Relaxed crystal structures

PdCu2 (I4/mmm), relaxed in r2SCAN:
{"group": "I4/mmm", "cell": {"a": 2.932, "c": 8.812}, "sites": [["Pd", "2a", 0, 0, 0], ["Cu", "4e", 0, 0, 0.324]]}

PdCu2 (P-3m1), relaxed in r2SCAN:
{"group": "P-3m1", "cell": {"a": 2.662, "c": 6.252}, "sites": [["Pd", "1a", 0, 0, 0], ["Cu", "2d", "1/3", "2/3", 0.3429]]}

Pd2Bi (I4/mmm), relaxed in PBEsol:
{"group": "I4/mmm", "cell": {"a": 3.56, "c": 8.555}, "sites": [["Pd", "4e", 0, 0, 0.3298], ["Bi", "2a", 0, 0, 0]]}
